Relaxed structures: F-43m CdS(110) on Imma Zn2SnO4(010) [spinel (110)]

2 cells of CdS(110) on 1 of Zn2SnO4(010), with [001] along [100]; the film is strained by +4.5% and +2.1% in the plane and −3.1% along its normal. The learned potential PET-MAD placed the film on the substrate, for up to three pairs of terminations. DFT then relaxed up to 6 Å on each side of the interface, with the rest of the substrate held and the rest of the film rigid, and the same atoms of each slab alone.

The interface (22 Cd, 64 O, 22 S, 16 Sn and 32 Zn atoms), relaxed in r2SCAN+rVV10:
156
Lattice="5.9844 0 0 0 8.6596 0 0 0 60.48" pbc="T T F"
O 1.538 4.571 7.591
O 4.448 4.571 7.589
O 1.453 8.418 7.589
O 4.529 8.416 7.59
Zn 1.496 6.496 7.828
Zn 4.489 6.494 7.826
Zn 2.992 0.754 8.02
Zn 0.001 3.574 8.021
Sn 0 0.033 8.98
Sn 2.994 4.294 8.981
O 2.993 6.356 9.139
O 0.001 6.633 9.14
O 5.983 2.065 9.166
O 2.991 2.263 9.167
O 1.391 0.06 10.627
O 4.593 0.06 10.627
O 1.601 4.268 10.627
O 4.385 4.269 10.628
Zn 1.496 2.165 10.681
Zn 4.488 2.165 10.681
Zn 0 5.482 10.714
Zn 2.993 7.506 10.714
O 5.983 2.042 12.107
O 2.991 2.287 12.108
Sn 0 0 12.187
Sn 2.992 4.33 12.187
O 2.992 6.368 12.292
O 0 6.622 12.292
Zn 2.992 1.222 13.746
Zn 0 3.108 13.746
O 1.593 4.335 13.746
O 4.391 4.335 13.746
Zn 1.496 6.495 13.746
Zn 4.488 6.495 13.746
O 1.399 8.654 13.746
O 4.585 8.654 13.746
O 2.992 6.368 15.199
O 0 6.622 15.199
Sn 0 0 15.305
Sn 2.992 4.33 15.305
O 0 2.038 15.41
O 2.992 2.292 15.41
O 1.399 0.006 16.864
O 4.585 0.006 16.864
Zn 1.496 2.165 16.864
Zn 4.488 2.165 16.864
O 1.593 4.324 16.864
O 4.391 4.324 16.864
Zn 0 5.552 16.864
Zn 2.992 7.438 16.864
O 0 2.038 18.317
O 2.992 2.292 18.317
Sn 0 0 18.423
Sn 2.992 4.33 18.423
O 2.992 6.368 18.528
O 0 6.622 18.528
Zn 2.992 1.222 19.982
Zn 0 3.108 19.982
O 1.593 4.335 19.982
O 4.391 4.335 19.982
Zn 1.496 6.495 19.982
Zn 4.488 6.495 19.982
O 1.399 8.654 19.982
O 4.585 8.654 19.982
O 2.992 6.368 21.435
O 0 6.622 21.435
Sn 0 0 21.541
Sn 2.992 4.33 21.541
O 0 2.038 21.646
O 2.992 2.292 21.646
O 1.399 0.006 23.1
O 4.585 0.006 23.1
Zn 1.496 2.165 23.1
Zn 4.488 2.165 23.1
O 1.593 4.324 23.1
O 4.391 4.324 23.1
Zn 0 5.552 23.1
Zn 2.992 7.438 23.1
O 0 2.038 24.553
O 2.992 2.292 24.553
Sn 0 0 24.659
Sn 2.992 4.33 24.659
O 2.992 6.368 24.764
O 0 6.622 24.764
O 1.399 0.01 26.207
O 4.578 0.004 26.212
Zn 2.994 1.232 26.236
Zn 0.006 3.118 26.195
O 1.615 4.324 26.233
O 4.396 4.329 26.203
Zn 1.511 6.505 26.218
Zn 4.481 6.502 26.195
O 5.981 6.652 27.598
O 3 6.356 27.674
Sn 5.979 0.021 27.759
O 5.961 2.044 27.848
Sn 3.026 4.321 27.786
O 3.021 2.273 27.955
Zn 1.484 2.171 29.222
Zn 5.876 5.508 29.178
O 1.57 8.646 29.232
O 1.53 4.284 29.285
O 4.339 4.348 29.318
Zn 3.143 7.361 29.366
O 4.679 8.632 29.399
Zn 4.529 2.288 29.474
O 0.152 1.874 30.67
O 0.235 6.532 30.765
Sn 0.27 8.503 30.79
Sn 2.575 4.519 31.005
O 3.254 6.359 31.113
O 3.349 2.705 31.191
Cd 5.081 2.384 32.629
Cd 5.032 6.232 32.627
S 0.817 4.311 32.828
S 0.175 8.617 33.205
S 3.622 2.078 34.743
S 3.603 6.326 34.74
Cd 2.297 8.537 34.7
Cd 2.214 4.18 34.945
Cd 5.215 1.977 36.737
Cd 5.216 6.402 36.732
S 0.684 8.52 36.738
S 0.561 4.191 36.829
S 3.642 2.022 38.76
Cd 2.234 4.186 38.761
S 3.642 6.351 38.76
Cd 2.234 8.516 38.761
Cd 5.226 2.021 40.77
S 0.649 4.186 40.768
Cd 5.226 6.351 40.77
S 0.649 8.516 40.768
S 3.642 2.022 42.777
Cd 2.234 4.186 42.778
S 3.642 6.351 42.777
Cd 2.234 8.516 42.778
Cd 5.226 2.021 44.787
S 0.649 4.186 44.786
Cd 5.226 6.351 44.787
S 0.649 8.516 44.786
S 3.642 2.022 46.794
Cd 2.234 4.186 46.796
S 3.642 6.351 46.794
Cd 2.234 8.516 46.796
Cd 5.263 2.034 48.747
Cd 5.263 6.363 48.747
S 0.683 4.199 48.823
S 0.683 8.529 48.823
S 3.673 2.045 50.777
S 3.673 6.375 50.777
Cd 2.28 4.21 50.897
Cd 2.28 8.54 50.897
Cd 5.673 2.051 52.305
Cd 5.673 6.381 52.305
S 0.753 4.215 52.897
S 0.753 8.544 52.897

The strained slab of F-43m CdS(110) alone (22 Cd and 22 S atoms), relaxed in r2SCAN+rVV10:
44
Lattice="5.9844 0 0 0 8.6596 0 0 0 33.6" pbc="T T F"
S 0.749 4.204 6.683
S 0.748 8.534 6.684
Cd 5.67 2.04 7.275
Cd 5.669 6.37 7.274
Cd 2.278 4.199 8.681
Cd 2.278 8.528 8.681
S 3.668 2.034 8.802
S 3.669 6.363 8.803
Cd 5.262 2.021 10.829
S 0.682 4.186 10.754
Cd 5.263 6.349 10.831
S 0.683 8.517 10.753
S 3.64 2.007 12.78
Cd 2.232 4.172 12.782
S 3.64 6.337 12.78
Cd 2.232 8.501 12.782
Cd 5.224 2.007 14.79
S 0.647 4.172 14.789
Cd 5.224 6.337 14.79
S 0.647 8.502 14.789
S 3.64 2.007 16.798
Cd 2.232 4.172 16.799
S 3.64 6.337 16.798
Cd 2.232 8.501 16.799
Cd 5.224 2.007 18.808
S 0.647 4.172 18.806
Cd 5.224 6.337 18.808
S 0.647 8.502 18.806
S 3.64 2.007 20.815
Cd 2.232 4.172 20.816
S 3.64 6.337 20.815
Cd 2.232 8.501 20.816
Cd 5.261 2.019 22.767
S 0.68 4.184 22.844
Cd 5.261 6.349 22.767
S 0.68 8.514 22.844
S 3.671 2.031 24.798
S 3.671 6.361 24.798
Cd 2.278 4.196 24.918
Cd 2.278 8.526 24.918
Cd 5.67 2.036 26.326
Cd 5.67 6.366 26.326
S 0.751 4.2 26.917
S 0.751 8.53 26.917

The interface (22 Cd, 64 O, 22 S, 16 Sn and 32 Zn atoms), relaxed in r2SCAN+rVV10:
156
Lattice="5.9844 0 0 0 8.6596 0 0 0 60.48" pbc="T T F"
O 0.005 2.157 7.477
O 2.995 2.173 7.473
O 2.994 6.004 7.567
O 0.005 6.984 7.57
Sn 0.003 0.271 7.715
Sn 2.993 4.059 7.713
Zn 1.502 6.497 8.953
Zn 4.493 6.492 8.951
O 1.439 0.024 9.191
O 4.549 0.022 9.188
Zn 2.995 1.258 9.206
Zn 0.001 3.07 9.21
O 1.557 4.306 9.188
O 4.429 4.306 9.19
O 2.991 6.412 10.506
O 5.983 6.577 10.506
Sn 2.993 4.396 10.729
Sn 0 8.593 10.729
O 0 1.984 10.844
O 2.993 2.345 10.841
Zn 0.001 5.582 12.229
Zn 2.993 7.408 12.23
Zn 1.499 2.163 12.259
Zn 4.491 2.166 12.26
O 1.59 4.351 12.27
O 4.395 4.352 12.27
O 1.402 8.638 12.27
O 4.583 8.639 12.269
O 0 2.038 13.712
O 2.992 2.292 13.712
Sn 0 0 13.818
Sn 2.992 4.33 13.818
O 2.992 6.368 13.923
O 0 6.622 13.923
Zn 2.992 1.222 15.377
Zn 0 3.108 15.377
O 1.593 4.335 15.377
O 4.391 4.335 15.377
Zn 1.496 6.495 15.377
Zn 4.488 6.495 15.377
O 1.399 8.654 15.377
O 4.585 8.654 15.377
O 2.992 6.368 16.83
O 0 6.622 16.83
Sn 0 0 16.936
Sn 2.992 4.33 16.936
O 0 2.038 17.041
O 2.992 2.292 17.041
O 1.399 0.006 18.495
O 4.585 0.006 18.495
Zn 1.496 2.165 18.495
Zn 4.488 2.165 18.495
O 1.593 4.324 18.495
O 4.391 4.324 18.495
Zn 0 5.552 18.495
Zn 2.992 7.438 18.495
O 0 2.038 19.948
O 2.992 2.292 19.948
Sn 0 0 20.054
Sn 2.992 4.33 20.054
O 2.992 6.368 20.159
O 0 6.622 20.159
Zn 2.992 1.222 21.613
Zn 0 3.108 21.613
O 1.593 4.335 21.613
O 4.391 4.335 21.613
Zn 1.496 6.495 21.613
Zn 4.488 6.495 21.613
O 1.399 8.654 21.613
O 4.585 8.654 21.613
O 2.992 6.368 23.066
O 0 6.622 23.066
Sn 0 0 23.172
Sn 2.992 4.33 23.172
O 0 2.038 23.277
O 2.992 2.292 23.277
O 1.399 0.006 24.731
O 4.585 0.006 24.731
Zn 1.496 2.165 24.731
Zn 4.488 2.165 24.731
O 1.593 4.324 24.731
O 4.391 4.324 24.731
Zn 0 5.552 24.731
Zn 2.992 7.438 24.731
O 0 2.039 26.168
O 2.993 2.294 26.176
Sn 5.982 0.008 26.297
Sn 2.995 4.327 26.296
O 2.999 6.365 26.374
O 5.98 6.626 26.373
Zn 2.989 1.206 27.802
Zn 0.006 3.171 27.775
O 1.605 4.365 27.842
Zn 1.49 6.483 27.782
Zn 4.501 6.481 27.802
O 1.403 8.627 27.843
O 4.373 4.355 27.864
O 4.59 8.633 27.859
O 2.998 6.374 29.255
O 0.006 6.625 29.272
O 0.009 2.036 29.373
O 2.973 2.281 29.462
Sn 2.982 4.348 29.483
Sn 0.011 8.645 29.459
Zn 2.908 7.87 30.374
Zn 4.535 2.206 30.678
Zn 0.115 5.37 30.727
Zn 1.406 2.212 30.846
O 1.416 0.192 30.894
O 4.475 0.18 30.859
O 1.591 4.175 30.896
O 4.476 4.199 30.888
S 5.982 2.201 32.949
S 0.016 6.323 32.918
Cd 4.97 8.565 33.027
Cd 4.487 4.303 33.124
S 3.043 8.534 34.766
Cd 1.615 1.989 34.897
Cd 1.627 6.391 34.855
S 2.917 4.192 35.008
Cd 4.551 8.518 36.847
S 5.983 2.008 36.885
Cd 4.643 4.202 36.909
S 0.015 6.384 36.865
Cd 1.593 2.028 38.877
S 3.001 4.193 38.876
Cd 1.593 6.358 38.877
S 3.001 8.523 38.876
S 0.009 2.029 40.884
Cd 4.585 4.193 40.886
S 0.009 6.358 40.884
Cd 4.585 8.523 40.886
Cd 1.593 2.028 42.894
S 3.001 4.193 42.893
Cd 1.593 6.358 42.894
S 3.001 8.523 42.893
S 0.009 2.029 44.902
Cd 4.585 4.193 44.903
S 0.009 6.358 44.902
Cd 4.585 8.523 44.903
Cd 1.593 2.028 46.912
S 3.001 4.193 46.91
Cd 1.593 6.358 46.912
S 3.001 8.523 46.91
S 0.042 2.041 48.939
Cd 4.622 4.205 48.863
S 0.042 6.371 48.939
Cd 4.622 8.535 48.863
S 3.032 4.217 50.893
S 3.032 8.547 50.893
Cd 1.639 2.052 51.013
Cd 1.639 6.382 51.013
Cd 5.032 4.223 52.421
Cd 5.032 8.552 52.421
S 0.112 2.057 53.013
S 0.112 6.386 53.013
